Relaxed structures from a DFT study of B on Ga's site at the prismatic stacking fault on (11-20) in GaN (P63mc)

They can include metastable forms and reference structures, such as a clean host or a free molecule. Learned potentials proposed many of the starting structures, and made any amorphous part.

A guest at one site (BGa119N120), relaxed in r2SCAN:
240
Lattice="10.3685 0 0 0 11.0286 0 -2.5921 0 24.0629" pbc="T T T"
B 0 0.923 0.732
N 3.272 0.92 0.731
Ga 5.205 0.92 0.731
N 8.69 0.921 0.732
N 0.643 4.611 0.732
Ga 2.594 4.596 0.731
N 5.813 4.596 0.731
Ga 7.767 4.6 0.732
Ga -0.007 6.447 0.732
N 3.228 6.433 0.731
Ga 5.18 6.436 0.731
N 8.408 6.437 0.732
N 5.877 10.131 0.731
Ga 2.539 10.168 0.731
Ga 7.848 10.15 0.732
N 0.551 10.381 0.731
N 0.551 1.709 2.087
Ga 2.539 1.813 2.271
N 5.877 1.831 2.305
Ga 7.848 1.822 2.288
Ga -0.006 3.622 2.265
N 3.217 3.648 2.314
Ga 5.185 3.656 2.315
N 8.417 3.676 2.313
N 0.632 7.406 2.298
Ga 2.587 7.369 2.311
N 5.817 7.364 2.318
Ga 7.773 7.365 2.317
N 3.217 9.21 2.297
Ga 5.185 9.206 2.304
N 8.417 9.199 2.323
Ga -0.005 9.265 2.293
Ga -0.005 0.904 3.828
N 3.217 0.931 3.879
Ga 5.185 0.926 3.889
N 8.417 0.916 3.904
N 0.63 4.568 3.864
Ga 2.586 4.589 3.895
N 5.816 4.592 3.901
Ga 7.773 4.594 3.9
Ga -0.002 6.433 3.878
N 3.22 6.433 3.898
Ga 5.177 6.432 3.903
N 8.412 6.434 3.902
N 0.644 10.11 3.907
Ga 2.594 10.114 3.904
N 5.813 10.112 3.907
Ga 7.767 10.112 3.91
N 0.631 1.831 5.438
Ga 2.587 1.842 5.48
N 5.816 1.835 5.492
Ga 7.773 1.841 5.489
Ga -0.006 3.672 5.476
N 3.225 3.681 5.495
Ga 5.18 3.674 5.497
N 8.409 3.68 5.496
N 0.632 7.338 5.485
N 5.818 7.347 5.499
Ga 2.586 7.351 5.494
Ga 7.773 7.352 5.497
Ga -0.005 9.182 5.488
N 3.226 9.191 5.496
Ga 5.18 9.186 5.498
N 8.409 9.191 5.499
Ga -0.006 0.908 7.051
N 3.222 0.928 7.078
Ga 5.175 0.908 7.08
N 8.411 0.929 7.083
N 0.632 4.58 7.077
Ga 2.584 4.605 7.082
N 5.817 4.586 7.091
Ga 7.769 4.605 7.085
Ga -0.008 6.418 7.078
N 3.224 6.441 7.089
Ga 5.176 6.421 7.087
N 8.409 6.44 7.091
N 0.632 10.099 7.081
Ga 2.584 10.12 7.082
N 5.817 10.101 7.091
Ga 7.77 10.121 7.086
N 0.642 1.828 8.653
N 5.828 1.831 8.671
Ga 2.588 1.855 8.681
Ga 7.775 1.854 8.685
Ga -0.004 3.655 8.681
N 3.235 3.681 8.672
Ga 5.181 3.656 8.689
N 8.42 3.681 8.674
N 0.642 7.345 8.669
N 5.828 7.346 8.676
Ga 2.588 7.37 8.688
Ga 7.773 7.37 8.69
Ga -0.004 9.173 8.684
N 3.235 9.196 8.672
Ga 5.181 9.172 8.69
N 8.42 9.196 8.675
Ga 0.003 0.932 10.228
Ga 5.187 0.934 10.239
N 3.243 0.976 10.24
N 8.429 0.976 10.244
N 0.651 4.535 10.24
N 5.836 4.537 10.245
Ga 2.594 4.579 10.239
Ga 7.779 4.579 10.241
Ga 0.002 6.446 10.237
Ga 5.187 6.446 10.241
N 3.244 6.489 10.243
N 8.428 6.488 10.246
N 0.652 10.053 10.241
Ga 2.595 10.095 10.238
N 5.836 10.053 10.245
Ga 7.779 10.096 10.241
Ga 2.594 0.935 12.094
Ga 7.78 0.934 12.099
N 0.651 0.979 12.086
N 5.836 0.976 12.092
N 3.244 4.537 12.091
N 8.428 4.536 12.094
Ga 0.003 4.579 12.094
Ga 5.187 4.579 12.097
Ga 2.595 6.446 12.095
Ga 7.779 6.446 12.098
N 0.652 6.488 12.09
N 5.836 6.488 12.093
Ga 0.003 10.098 12.094
N 3.244 10.054 12.09
Ga 5.187 10.096 12.097
N 8.428 10.054 12.093
Ga -0.004 1.855 13.648
Ga 5.181 1.855 13.65
Ga 2.588 3.657 13.648
Ga -0.004 7.37 13.646
Ga 5.181 7.37 13.648
Ga 2.588 9.173 13.646
Ga 7.773 9.173 13.65
N 3.235 1.831 13.662
N 8.419 1.83 13.67
N 0.643 3.681 13.662
N 5.828 3.681 13.664
Ga 7.773 3.657 13.652
N 3.235 7.346 13.661
N 8.419 7.346 13.665
N 0.643 9.197 13.66
N 5.827 9.196 13.662
N 3.225 4.585 15.247
N 0.632 6.442 15.247
N 5.817 6.442 15.248
N 3.225 10.1 15.246
N 0.631 0.928 15.25
Ga 2.584 0.908 15.254
N 5.817 0.928 15.251
Ga 7.769 0.907 15.265
Ga -0.008 4.605 15.253
Ga 5.177 4.605 15.254
N 8.408 4.584 15.254
Ga 2.584 6.422 15.251
Ga 7.769 6.421 15.256
Ga -0.008 10.12 15.252
Ga 5.177 10.12 15.253
N 8.409 10.1 15.251
Ga -0.006 1.839 16.849
N 3.225 1.832 16.844
Ga 5.181 1.839 16.847
N 0.632 3.679 16.842
Ga 2.587 3.672 16.842
N 5.817 3.679 16.842
N 3.225 7.348 16.84
N 8.409 7.347 16.847
Ga -0.005 7.355 16.842
Ga 5.18 7.355 16.842
N 0.632 9.195 16.842
Ga 2.587 9.188 16.841
N 5.817 9.194 16.841
Ga 7.772 9.188 16.847
N 8.408 1.83 16.863
Ga 7.771 3.671 16.851
N 0.63 0.922 18.447
Ga 2.586 0.918 18.442
N 5.819 0.922 18.444
N -1.96 4.587 18.45
Ga -0.006 4.595 18.439
N 3.225 4.592 18.435
Ga 5.179 4.595 18.438
N 0.632 6.435 18.436
Ga 2.587 6.431 18.435
N 5.817 6.434 18.436
Ga 7.771 6.428 18.444
N -1.96 10.105 18.445
Ga -0.006 10.11 18.439
N 3.225 10.108 18.435
Ga 5.18 10.111 18.437
Ga 7.773 0.918 18.471
Ga -0.005 1.84 20.046
N 3.224 1.837 20.035
Ga 5.18 1.839 20.038
N 0.633 3.679 20.032
Ga 2.587 3.677 20.03
N 5.817 3.677 20.032
N -1.96 7.341 20.042
Ga -0.006 7.349 20.032
N 3.226 7.349 20.028
Ga 5.181 7.349 20.03
N 0.634 9.189 20.031
Ga 2.588 9.189 20.028
N 5.817 9.189 20.028
Ga 7.771 9.185 20.038
N -1.961 1.834 20.089
Ga 7.77 3.674 20.051
N 0.625 0.929 21.646
Ga 2.593 0.927 21.637
N 5.825 0.914 21.622
Ga -0.006 4.588 21.63
N 3.224 4.594 21.625
Ga 5.181 4.593 21.626
N 0.628 6.432 21.628
Ga 2.585 6.434 21.623
N 5.82 6.433 21.624
Ga 7.774 6.434 21.648
N -1.948 10.111 21.619
Ga 0.002 10.113 21.621
N 3.221 10.113 21.618
Ga 5.175 10.111 21.616
Ga 7.771 0.905 21.698
N -1.962 4.569 21.662
N 3.285 1.832 23.221
Ga 5.255 1.822 23.239
N 0.625 3.648 23.212
Ga 2.593 3.657 23.211
N 5.825 3.676 23.214
N -1.96 7.406 23.228
Ga -0.005 7.369 23.215
N 3.224 7.364 23.208
Ga 5.18 7.364 23.209
N 0.625 9.21 23.229
Ga 2.593 9.206 23.222
N 5.825 9.198 23.204
Ga 7.771 9.266 23.233
Ga -0.053 1.813 23.254
Ga 7.771 3.622 23.261
N -2.041 1.71 23.439

A guest at one site (BGa119N120), relaxed in r2SCAN:
240
Lattice="10.3685 0 0 0 11.0286 0 -2.5921 0 24.0629" pbc="T T T"
N 5.735 4.467 0.496
Ga 0.001 0.935 0.713
N 3.233 0.927 0.731
N 8.402 0.939 0.705
Ga 5.18 0.994 0.701
N 0.693 4.589 0.713
Ga 2.664 4.579 0.696
Ga 7.724 4.57 0.68
Ga 0.001 6.414 0.724
N 3.233 6.433 0.721
Ga 5.179 6.379 0.674
N 8.402 6.405 0.722
N 0.633 10.121 0.727
Ga 2.589 10.122 0.726
Ga 7.771 10.126 0.72
N 5.817 10.163 0.706
Ga 5.179 3.662 2.237
N 0.629 1.841 2.316
Ga 2.584 1.84 2.318
N 5.829 1.84 2.316
Ga 7.779 1.842 2.313
Ga 0.001 3.684 2.297
N 3.233 3.672 2.313
N 8.402 3.687 2.288
N 5.815 7.326 2.273
Ga 7.771 7.345 2.304
N 0.632 7.351 2.31
Ga 2.589 7.35 2.309
Ga -0.007 9.191 2.312
N 3.228 9.19 2.311
Ga 5.182 9.191 2.287
N 8.405 9.19 2.307
N 5.816 4.59 3.845
Ga -0.004 0.917 3.906
N 3.225 0.918 3.906
Ga 5.18 0.913 3.896
N 8.411 0.918 3.903
N 0.632 4.594 3.899
Ga 2.589 4.597 3.897
Ga 7.772 4.598 3.888
Ga -0.005 6.433 3.905
N 3.225 6.436 3.903
Ga 5.178 6.431 3.884
N 8.41 6.437 3.902
N 0.634 10.106 3.906
Ga 2.589 10.107 3.905
N 5.817 10.097 3.893
Ga 7.771 10.107 3.902
N 0.634 1.835 5.501
Ga 2.589 1.841 5.499
N 5.817 1.832 5.491
Ga 7.771 1.84 5.495
Ga -0.005 3.674 5.493
N 3.227 3.681 5.493
Ga 5.182 3.674 5.465
N 8.407 3.681 5.488
N 0.634 7.348 5.5
N 5.817 7.343 5.486
Ga 2.588 7.353 5.498
Ga 7.771 7.354 5.496
Ga -0.004 9.187 5.5
N 3.226 9.193 5.501
Ga 5.18 9.184 5.492
N 8.409 9.193 5.499
Ga -0.007 0.908 7.088
N 3.225 0.928 7.093
Ga 5.177 0.909 7.083
N 8.409 0.928 7.091
N 0.633 4.585 7.089
Ga 2.586 4.605 7.084
N 5.816 4.582 7.071
Ga 7.768 4.605 7.08
Ga -0.007 6.421 7.088
N 3.225 6.441 7.093
Ga 5.177 6.42 7.079
N 8.409 6.441 7.09
N 0.633 10.1 7.094
Ga 2.585 10.12 7.089
N 5.817 10.099 7.087
Ga 7.769 10.12 7.086
N 0.644 1.832 8.678
N 5.828 1.832 8.674
Ga 2.589 1.856 8.693
Ga 7.773 1.856 8.69
Ga -0.003 3.658 8.69
N 3.236 3.682 8.676
Ga 5.182 3.659 8.681
N 8.419 3.683 8.672
N 0.644 7.345 8.678
N 5.827 7.344 8.671
Ga 2.589 7.368 8.693
Ga 7.773 7.369 8.69
Ga -0.003 9.171 8.693
N 3.236 9.195 8.679
Ga 5.181 9.172 8.689
N 8.42 9.195 8.677
Ga 0.003 0.933 10.244
Ga 5.187 0.934 10.242
N 3.244 0.976 10.249
N 8.428 0.976 10.247
N 0.652 4.537 10.248
N 5.835 4.538 10.242
Ga 2.596 4.579 10.246
Ga 7.779 4.58 10.241
Ga 0.003 6.446 10.244
Ga 5.187 6.446 10.24
N 8.429 6.489 10.247
N 0.652 10.052 10.248
Ga 2.595 10.095 10.245
N 5.836 10.053 10.246
Ga 7.779 10.095 10.243
N 3.244 6.488 10.25
Ga 2.595 0.934 12.102
Ga 7.779 0.933 12.099
N 0.652 0.975 12.096
N 5.836 0.976 12.094
N 3.244 4.538 12.102
N 8.428 4.537 12.094
Ga 0.004 4.579 12.101
Ga 5.187 4.58 12.099
Ga 2.595 6.446 12.103
Ga 7.779 6.446 12.099
N 0.652 6.489 12.096
N 5.836 6.489 12.093
Ga 0.003 10.094 12.1
N 3.244 10.052 12.098
Ga 5.187 10.095 12.099
N 8.429 10.053 12.094
Ga 7.773 9.172 13.65
N 3.236 1.832 13.67
N 8.42 1.832 13.665
Ga -0.003 1.856 13.652
Ga 5.181 1.856 13.651
N 0.644 3.682 13.669
Ga 2.59 3.658 13.663
N 5.827 3.683 13.668
Ga 7.773 3.658 13.652
N 3.235 7.344 13.672
N 8.42 7.345 13.665
Ga -0.003 7.369 13.652
Ga 5.181 7.368 13.651
N 0.644 9.195 13.666
Ga 2.589 9.171 13.655
N 5.827 9.195 13.665
N 8.409 10.1 15.249
N 0.633 0.928 15.251
Ga 2.585 0.908 15.261
N 5.817 0.928 15.252
Ga 7.769 0.908 15.255
Ga -0.006 4.605 15.26
N 3.224 4.582 15.273
Ga 5.176 4.605 15.262
N 8.409 4.585 15.254
N 0.633 6.441 15.252
Ga 2.585 6.42 15.265
N 5.817 6.441 15.252
Ga 7.769 6.421 15.255
Ga -0.007 10.12 15.255
N 3.225 10.099 15.256
Ga 5.176 10.12 15.256
Ga -0.003 1.841 16.845
Ga 5.179 1.84 16.847
N 8.41 1.835 16.842
Ga 7.771 3.674 16.85
N 8.41 7.348 16.843
Ga -0.004 7.354 16.846
Ga 5.179 7.354 16.847
N 0.634 9.193 16.843
N 5.817 9.193 16.844
Ga 7.772 9.187 16.843
N 3.225 1.832 16.852
N 0.635 3.681 16.851
Ga 2.59 3.674 16.879
N 5.814 3.681 16.854
N 3.225 7.343 16.857
Ga 2.587 9.184 16.852
N 0.633 0.918 18.437
Ga 2.588 0.913 18.447
N 5.819 0.918 18.439
Ga 7.772 0.916 18.437
N -1.96 4.594 18.444
Ga -0.004 4.597 18.447
N 0.633 6.436 18.44
N 5.818 6.437 18.44
Ga 7.772 6.433 18.438
N -1.958 10.106 18.437
Ga -0.003 10.107 18.439
Ga 5.178 10.107 18.44
N 3.224 4.59 18.498
Ga 5.18 4.598 18.455
Ga 2.586 6.431 18.459
N 3.225 10.097 18.451
N -1.963 1.841 20.027
Ga -0.009 1.84 20.025
N 3.237 1.84 20.027
Ga 5.187 1.842 20.03
N 0.641 3.672 20.031
Ga 7.778 3.684 20.046
Ga 5.179 7.345 20.039
N -1.96 7.351 20.033
Ga -0.003 7.35 20.035
N 0.636 9.19 20.033
N 5.813 9.19 20.036
Ga 7.769 9.191 20.031
Ga 2.587 3.662 20.107
N 5.81 3.687 20.054
N 3.223 7.326 20.071
Ga 2.59 9.191 20.057
N 0.641 0.927 21.613
N 5.81 0.939 21.638
Ga 7.778 0.935 21.63
Ga 2.587 0.994 21.642
N -1.899 4.589 21.63
Ga 0.072 4.579 21.647
N 0.641 6.433 21.622
N 5.809 6.405 21.621
Ga 7.777 6.414 21.619
N -1.959 10.121 21.616
Ga -0.003 10.122 21.618
Ga 5.179 10.126 21.623
N 3.225 10.163 21.637
Ga 5.132 4.57 21.663
Ga 2.587 6.379 21.669
N 3.143 4.467 21.847
N -1.899 1.859 23.203
Ga 0.072 1.879 23.203
Ga 5.131 1.896 23.203
N 3.144 2.11 23.203
N 0.914 3.678 23.203
B 2.592 3.681 23.203
N 5.865 3.677 23.203
Ga 7.798 3.678 23.203
N -1.963 7.353 23.203
Ga -0.009 7.357 23.203
N 3.235 7.368 23.203
Ga 5.186 7.353 23.203
N 0.632 9.194 23.203
Ga 2.586 9.205 23.203
N 5.821 9.19 23.203
Ga 7.773 9.193 23.203
